Relaxed structures: amorphous W62N38

A learned potential made each cell by melting and quenching, and DFT then relaxed it at 0 K.

A cell of the glass, with its volume free (38 N and 62 W atoms), relaxed in r2SCAN:
100
Lattice="10.8393 0 0 0 10.8393 0 0 0 10.8393" pbc="T T T"
N 5.571 0.8 0.048
W 0.499 3.076 0.03
W 3.008 8.553 0.03
W 3.053 3.777 0.6
N 9.132 9.385 0.632
N 5.029 4.23 0.668
W 7.214 10.5 0.733
W 1.219 6.58 0.755
W 8.797 1.999 0.95
N 7.625 3.832 1.008
N 2.141 10.672 1.017
W 6.039 2.509 1.082
N 10.088 5.689 1.094
W 4.314 6.121 1.096
W 6.462 7.656 1.177
W 0.445 9.379 1.214
W 4.233 0.017 1.541
N 3.84 2.07 1.454
N 2.006 8.196 1.831
N 1.512 3.393 1.958
N 5.747 9.438 2.134
W 10.423 4.016 2.332
W 1.924 1.393 2.368
N 6.038 6.112 2.592
W 9.732 6.858 2.642
N 8.075 7.916 2.58
W 8.871 9.951 2.671
W 3.897 8.412 2.77
N 9.113 2.662 2.931
N 3.4 6.402 2.894
N 10.732 8.534 3.059
W 4.898 2.19 3.3
W 6.795 4.417 3.32
W 10.43 1.189 3.512
W 7.496 1.461 3.454
W 1.543 7.167 3.615
N 3.391 10.275 3.624
W 6.464 7.985 3.775
N 8.55 5.416 3.851
N 2.935 2.09 4.107
W 5.471 10.426 4.088
W 1.376 3.394 4.225
N 5.062 3.988 4.238
N 1.385 5.374 4.353
W 4.761 6.104 4.459
W 10.576 9.415 4.785
W 8.922 3.547 4.933
W 10.347 5.792 5.016
W 2.121 0.388 5.093
N 0.153 0.462 5.348
W 3.15 8.719 5.267
N 6.809 0.794 5.416
N 7.642 7.876 5.452
W 8.029 9.898 5.467
W 6.319 2.875 5.68
W 7.474 5.835 5.733
W 3.772 3.583 5.781
N 4.741 9.823 5.935
W 0.155 2.31 6.232
W 2.323 5.7 6.166
N 4.06 7.035 6.194
N 1.819 3.541 6.414
W 5.956 8.305 6.538
N 3.311 1.009 6.638
W 0.914 8.04 6.581
N 0.192 6.037 6.865
W 9.136 7.945 6.861
W 5.336 0.569 7.005
W 8.21 1.27 7
N 9.291 3.104 6.98
W 5.213 5.67 7.33
W 10.774 10.668 7.37
W 7.66 4.009 7.787
W 2.581 10.242 7.76
W 2.279 2.11 7.999
W 3.205 7.708 7.992
W 4.879 3.252 8.185
W 7.236 9.515 8.514
W 7.659 6.576 8.557
W 0.73 5.912 8.744
W 9.91 2.245 8.81
N 8.856 8.322 8.881
N 3.138 0.707 9.278
W 7.065 1.331 9.332
N 3.247 3.392 9.331
N 10.589 4.106 9.253
W 0.835 8.646 9.322
N 6.467 3.211 9.354
W 3.243 5.509 9.411
W 5.214 7.544 9.517
W 4.765 10.301 9.547
W 9.491 10.473 9.741
W 1.311 0.412 10.127
W 6.382 5.001 10.209
N 6.444 9.015 10.343
W 9.025 4.701 10.443
N 10.319 1.279 10.638
N 1.586 4.925 10.553
N 7.771 6.466 10.733
W 9.688 7.441 10.655

A cell of the glass, with its volume free (38 N and 62 W atoms), relaxed in r2SCAN:
100
Lattice="10.8912 0 0 0 10.8912 0 0 0 10.8912" pbc="T T T"
N 1.551 1.637 0.052
N 9.253 8.521 0.088
W 10.881 9.83 0.248
N 4.756 0.376 0.366
W 10.487 4.66 0.468
W 2.378 5.65 0.481
W 8.198 2.731 0.608
W 3.028 10.297 0.883
W 5.188 6.957 1.127
W 10.695 7.221 1.24
W 6.544 0.722 1.346
N 4.174 8.668 1.272
W 2.075 3.21 1.421
N 5.295 2.383 1.634
N 7.122 7.427 1.59
N 4.262 5.388 1.686
W 8.095 5.65 1.826
W 9.421 0.476 1.99
W 2.237 7.872 2.006
W 8.644 8.7 2.122
W 1.159 0.92 2.176
W 10.434 3.113 2.493
N 7.408 3.912 2.527
W 5.419 4.099 2.54
W 3.804 1.727 2.875
W 0.912 5.456 3.097
N 7.061 0.544 3.188
W 0.511 9.378 3.176
N 4.392 10.743 3.318
W 4.321 8.778 3.395
W 8.074 2.287 3.461
W 3.411 5.74 3.522
N 9.483 10.071 3.575
W 6.409 7.138 3.66
W 9.392 6.425 3.823
N 1.435 0.04 4.089
N 8.14 8.01 4.148
W 1.717 3.155 4.243
W 10.486 1.055 4.531
W 7.296 4.721 4.532
W 5.96 0.141 4.779
N 3.26 1.917 4.85
W 4.594 3.495 4.927
W 2.426 7.791 4.881
N 0.427 8.432 5.048
W 9.949 3.936 5.189
W 3.28 10.708 5.239
N 8.85 1.883 5.36
W 9.216 9.148 5.503
N 0.507 2.392 5.705
N 7.245 9.825 5.701
N 5.738 1.787 5.755
N 8.883 5.684 5.763
W 2.352 5.071 6.022
W 4.944 6.115 5.999
W 5.29 8.724 5.972
N 5.977 4.335 6.18
W 7.434 2.693 6.341
W 10.866 6.826 6.326
W 7.714 7.233 6.285
N 10.308 10.756 6.253
W 1.052 9.603 6.598
N 0.333 4.831 6.818
W 2.825 2.378 6.866
N 2.229 0.273 7.02
W 2.965 7.288 7.436
W 0.191 3.01 7.647
W 5.126 1.096 7.706
W 7.344 10.113 7.696
W 3.658 9.713 7.817
N 3.38 4.002 7.877
N 7.731 3.825 8.025
W 5.627 3.639 8.147
N 7.696 6.703 8.205
N 9.604 1.874 8.342
W 9.967 10.793 8.255
N 10.402 7.039 8.362
W 5.734 7.621 8.58
W 0.986 5.682 8.67
N 3.417 1.607 8.915
W 7.665 1.79 8.856
W 8.971 8.296 8.898
W 0.988 8.465 8.853
W 1.686 0.46 9.03
W 3.969 5.462 9.158
W 7.321 5.239 9.387
W 2.074 3.229 9.52
N 7.07 9.023 9.462
N 0.015 3.77 9.56
W 5.478 10.157 9.771
N 6.476 3.096 10.082
N 5.722 6.093 10.154
W 3.414 8.206 10.177
W 10.367 1.801 10.344
N 1.848 9.748 10.273
W 4.708 2.282 10.443
N 0.652 6.31 10.547
W 8.278 10.428 10.57
N 3.558 3.926 10.749
N 8.533 4.772 10.814

A cell of the glass, with its volume free (38 N and 62 W atoms), relaxed in r2SCAN:
100
Lattice="10.833 0 0 0 10.833 0 0 0 10.833" pbc="T T T"
W 1.201 9.661 0.024
N 7.645 7.827 0.549
N 7.034 10.412 0.465
W 9.134 10.406 0.501
W 1.568 3.804 0.867
W 5.837 6.75 0.923
W 5.425 0.922 0.959
W 2.668 1.094 1.007
N 8.572 1.488 1.013
W 6.539 3.502 0.954
N 10.527 8.885 1.247
W 10.645 6.598 1.451
N 3.926 7.305 1.468
W 10.448 2.069 1.596
N 5.143 4.844 1.615
W 3.772 9.368 1.703
N 1.887 10.232 1.87
W 6.965 9.25 2.132
W 2.252 6.551 2.342
W 9.327 4.379 2.4
W 8 6.831 2.42
W 3.916 3.416 2.511
N 5.365 10.474 2.605
W 7.941 1.693 2.848
W 0.859 8.739 2.894
N 6.504 3.172 2.951
W 1.717 1.769 3.269
W 0.838 4.45 3.412
W 6.202 5.171 3.418
W 4.924 7.475 3.436
W 4.181 0.824 3.726
N 8.22 5.128 3.865
N 2.49 3.365 4.161
W 10.088 6.736 4.17
W 8.687 10.323 4.16
N 3.156 6.955 4.264
N 2.408 0.246 4.4
N 10.278 9.009 4.362
N 6.95 0.79 4.504
W 10.15 2.065 4.478
W 5.881 9.819 4.646
W 3.629 4.943 4.723
W 3.083 9.11 4.679
W 5.897 2.713 4.796
W 7.364 7.784 4.862
N 5.835 6.401 5.062
W 0.703 10.521 5.166
W 1.534 6.567 5.328
N 4.455 1.505 5.63
W 9.317 4.481 5.612
N 8.817 6.704 5.743
W 8.043 1.647 5.968
W 1.561 3.658 6.038
N 0.62 1.775 6.064
N 7.45 3.635 6.073
W 9.631 8.551 6.377
N 8.551 10.406 6.364
W 5.705 4.821 6.468
W 5.153 7.67 6.473
N 3.547 8.874 6.625
W 4.481 10.617 6.899
W 3.971 2.946 7.004
N 0.258 10.005 7.132
N 1.679 7.01 7.254
W 6.994 9.442 7.331
W 1.761 1.003 7.521
W 10.331 2.737 7.62
W 0.072 5.574 7.585
W 7.99 6.569 7.589
W 3.162 5.696 7.758
W 1.982 9.048 7.794
N 8.341 1.727 7.982
N 9.953 7.303 7.958
W 7.898 4.057 8.122
W 9.517 0.002 8.25
N 3.751 1.277 8.229
N 5.824 3.784 8.304
N 4.433 7.274 8.361
N 5.63 10.311 8.57
N 6.993 7.875 8.795
W 1.862 3.668 8.867
W 5.671 5.846 9.051
N 1.871 10.607 9.171
W 8.918 8.127 9.525
N 1.672 8.114 9.6
W 4.592 2.746 9.713
W 3.91 10.535 9.663
N 10.238 9.688 9.756
W 0.594 1.43 9.937
W 8.671 2.017 9.954
W 10.233 4.266 10.116
W 1.412 6.163 10.087
N 8.052 3.911 10.237
W 3.641 7.717 10.16
W 6.157 9.108 10.169
N 2.463 2.409 10.344
N 10.097 6.533 10.345
N 6.367 2.028 10.374
W 3.862 4.942 10.83
W 8.207 5.786 10.788

A cell of the glass, with its volume free (38 N and 62 W atoms), relaxed in r2SCAN:
100
Lattice="10.99 0 0 0 10.99 0 0 0 10.99" pbc="T T T"
N 5.627 10.959 0.015
W 0.446 8.064 0.183
N 0.052 1.751 0.255
W 7.703 8.201 0.302
N 4.112 2.146 0.396
N 4.571 7.337 0.431
W 1.352 5.338 0.47
W 8.227 3.065 0.561
N 9.047 4.84 0.791
N 8.607 1.313 1.188
W 1.947 9.89 1.26
N 10.783 9.653 1.435
W 3.957 5.743 1.479
N 6.515 3.306 1.576
W 9.01 10.498 1.731
N 0.504 4.09 1.824
N 7.293 9.425 1.854
W 5.714 10.542 1.898
W 0.827 2.203 2.117
W 10.248 5.731 2.157
W 4.383 2.98 2.286
W 1.803 7.134 2.267
N 8.826 7.327 2.377
W 4.27 8.424 2.41
N 5.37 1.128 3.021
N 2.658 2.269 3.05
N 5.003 6.577 2.971
N 1.72 10.865 3.042
W 10.521 8.395 3.079
W 2.191 4.361 3.234
N 10.619 1.95 3.531
W 6.675 3.773 3.519
N 7.439 5.424 3.552
W 3.645 0.216 3.682
W 7.89 8.853 3.693
N 8.512 10.875 3.809
N 10.267 4.934 3.981
W 2.133 9.052 4.092
N 7.631 2.304 4.22
W 8.866 6.454 4.34
W 3.489 6.556 4.385
W 6.655 0.417 4.544
W 0.813 0.615 4.717
W 6.13 6.572 4.712
W 0.563 6.375 4.799
W 9.259 1.514 5.019
W 0.176 3.462 5.143
N 0.328 8.416 5.053
W 2.877 2.423 5.193
W 4.768 4.214 5.235
W 4.744 8.957 5.214
W 9.864 9.918 5.296
N 4.249 0.88 5.478
N 8.128 7.937 5.566
W 7.161 2.817 6.221
N 9.271 3.542 6.184
W 2.322 4.832 6.297
N 1.633 1.177 6.542
W 2.146 7.982 6.493
W 6.954 9.29 6.463
W 2.871 10.553 6.487
N 0.908 6.387 6.859
W 5.456 0.764 7.043
W 4.472 6.468 7.123
W 8.426 0.277 7.302
W 8.61 7.032 7.261
N 9.964 9.784 7.296
W 10.478 5.025 7.419
W 6.783 5.114 7.369
W 9.802 2.417 7.745
W 0.441 0.077 7.834
W 1.718 2.715 7.919
W 4.565 3.465 7.855
W 4.603 9.141 7.924
N 3.13 7.579 8.2
N 8.639 5.301 8.342
W 1.856 5.964 8.772
W 7.157 2.22 8.882
W 6.636 7.716 8.867
N 6.186 4.144 9.011
W 9.142 9.052 8.961
W 2.162 9.272 9.207
N 0.969 7.731 9.347
W 6.759 10.407 9.401
N 10.961 5.311 9.563
W 4.426 0.988 9.687
N 8.996 2.85 9.663
W 0.133 3.34 9.867
W 5.073 5.715 9.864
W 1.486 0.912 10.124
W 9.426 0.839 10.194
W 8.978 6.038 10.169
W 2.98 3.396 10.288
N 3.067 5.473 10.341
N 6.978 6.401 10.458
N 9.532 7.887 10.639
N 8.405 10.109 10.618
N 2.996 10.655 10.621
W 4.48 9.134 10.667
W 5.649 3.352 10.823

A cell of the glass, with its volume free (38 N and 62 W atoms), relaxed in r2SCAN:
100
Lattice="10.8493 0 0 0 10.8493 0 0 0 10.8493" pbc="T T T"
W 10.584 1.876 0.024
W 6.16 10.088 0.108
W 3.825 5.05 0.233
W 7.642 1.972 0.289
W 7.889 7.538 0.305
W 5.007 2.09 0.359
W 9.023 10.166 0.365
N 10.495 3.821 0.722
W 3.063 8.052 0.816
N 1 8.441 0.854
N 7.792 3.862 1.078
N 4.657 6.706 1.203
W 1.453 6.103 1.28
W 0.794 10.413 1.323
W 2.372 2.323 1.392
W 3.721 10.654 1.409
N 5.319 3.659 1.693
N 2.419 4.377 1.665
N 7.429 7.064 2.129
N 9.879 9.868 2.338
W 6.424 0.305 2.463
N 2.135 0.495 2.505
W 9.776 3.668 2.479
W 5.475 8.232 2.475
W 9.094 1.009 2.552
W 9.541 6.526 2.636
N 3.52 8.872 2.749
W 4.972 5.323 2.764
W 7.085 3.325 2.868
W 8.097 8.974 2.91
W 4.562 2.253 3.004
N 0.715 6.343 3.088
W 0.772 1.682 3.392
N 8.53 4.882 3.549
N 0.558 3.735 3.614
W 2.357 4.626 3.764
N 3.55 6.251 3.831
W 7.078 6.333 3.961
W 4.154 10.419 4.052
N 4.297 3.987 4.21
W 10.21 10.159 4.425
N 3.829 1.475 4.706
W 3.321 7.974 4.717
W 0.296 6.717 4.918
W 6.077 1.54 5.029
W 9.009 1.935 5.022
N 7.359 3.105 5.046
W 5.86 8.43 5.198
N 0.002 8.565 5.326
N 2.528 9.779 5.354
W 4.8 5.653 5.515
W 8.789 7.826 5.465
W 7.858 10.425 5.467
W 0.641 3.297 5.619
W 8.889 4.595 5.617
N 5.564 10.421 5.558
W 1.828 0.795 5.694
W 3.533 3.112 5.894
N 6.796 5.371 5.9
N 10.783 5.245 6.28
W 2.033 5.735 6.612
N 9.878 2.891 6.712
W 10.513 0.776 6.946
W 1.372 8.895 6.888
W 6.463 3.708 7.021
W 3.982 10.083 6.986
N 3.226 1.429 7.091
N 5.965 1.687 7.062
N 8.751 7.067 7.329
W 4.068 7.483 7.409
N 7.821 10.167 7.486
W 6.796 6.558 7.625
N 10.618 9.823 7.953
W 1.899 2.742 8.105
W 10.567 6.394 8.116
W 4.16 4.833 8.198
W 7.378 1.132 8.266
W 6.234 9.058 8.273
N 2.018 4.748 8.431
W 4.528 1.999 8.475
W 9.127 8.668 8.532
N 2.362 10.167 8.477
N 0.326 1.571 8.741
W 9.329 2.696 8.665
N 9.749 4.706 8.898
W 2.273 6.74 9.255
W 6.449 4.258 9.562
W 0.88 9.184 9.624
W 3.844 9.422 9.615
N 7.166 6.145 9.729
W 2.124 0.787 9.945
N 8.975 0.935 9.942
N 6.17 0.975 9.854
N 4.525 3.573 9.857
W 5.21 6.968 9.928
N 7.686 9.178 9.892
W 0.669 4.611 10.055
N 1.681 2.792 10.381
W 8.893 4.966 10.724
W 10.386 7.267 10.782

A cell of the glass, with its volume free (38 N and 62 W atoms), relaxed in r2SCAN:
100
Lattice="10.9467 0 0 0 10.9467 0 0 0 10.9467" pbc="T T T"
N 6.691 1.08 0.195
W 3.351 0.305 0.353
W 9.919 3.017 0.549
W 6.589 9.978 0.458
W 0.309 10.06 0.6
N 3.313 2.335 0.656
N 8.024 3.797 0.717
N 8.663 6.783 0.743
N 0.956 8.108 0.705
N 10.416 4.956 0.932
N 4.982 5.501 1.218
W 2.9 8.331 1.23
N 8.901 1.303 1.258
W 1.414 1.942 1.423
W 10.572 6.87 1.518
W 3.432 4.224 1.661
W 6.475 4.158 1.939
N 3.971 9.883 1.888
W 9.037 10.298 1.98
N 0.278 0.354 2.284
W 7.166 1.517 2.295
W 7.576 7.689 2.309
W 4.332 1.956 2.48
N 2.917 7.041 2.584
W 0.504 4.364 2.674
W 2.378 10.852 2.849
W 5.119 6.538 2.886
W 10.011 1.942 2.955
N 7.121 5.833 3.026
N 5.748 0.446 3.114
W 5.711 9.357 3.129
N 8.106 3.086 3.192
W 0.264 9.485 3.51
W 2.453 5.572 3.879
N 3.452 1.082 4.121
N 4.563 8.14 4.082
W 2.215 2.759 4.206
N 0.09 3.002 4.246
W 10.768 6.836 4.16
W 4.87 4.133 4.312
W 8.795 8.829 4.342
W 2.452 8.326 4.411
W 7.07 0.178 4.753
W 7.842 6.274 4.873
W 7.532 2.909 5.019
N 10.255 10.269 5.034
W 5.046 1.711 5.275
N 6.566 4.659 5.425
N 9.503 5.535 5.416
W 0.268 4.488 5.537
W 4.318 6.674 5.501
W 2.743 10.883 5.633
N 8.462 1.369 5.822
W 7.049 8.76 6.327
W 0.428 9.099 6.272
W 3.042 4.34 6.494
W 1.558 6.588 6.494
N 5.079 8.23 6.582
W 9.077 10.569 6.625
N 1.225 0.245 6.788
N 7.441 6.864 6.804
W 1.372 2.201 7.033
N 10.672 3.311 7.138
W 5.852 3.822 7.129
W 9.552 7.219 7.117
W 4.994 10.339 7.111
W 3.135 8.538 7.244
N 4.607 5.457 7.289
W 7.043 1.155 7.461
W 4.102 1.968 7.604
N 7.536 3.101 7.904
N 0.324 6.865 8.229
W 5.704 7.037 8.205
N 1.302 9.151 8.167
W 0.459 4.873 8.36
N 9.839 0.753 8.54
W 2.383 10.885 8.603
W 9.404 2.945 8.759
N 9.426 5.092 8.787
W 7.209 9.54 8.817
W 10.294 9.695 8.779
W 3.282 5.936 8.924
N 8.92 8.169 8.864
N 5.019 3.184 9.207
W 2.639 3.072 9.466
N 6.809 6.147 9.516
W 5.281 0.66 9.594
W 4.394 8.991 9.639
W 1.546 7.772 9.669
W 0.474 1.263 9.821
N 0.316 3.326 9.855
W 6.978 2.81 10.013
W 8.67 0.603 10.278
W 5.452 4.933 10.333
N 2.5 9.651 10.299
W 8.311 5.294 10.367
N 3.247 4.722 10.537
N 3.458 7.333 10.548
W 1.23 4.897 10.885
W 8.749 8.629 10.854
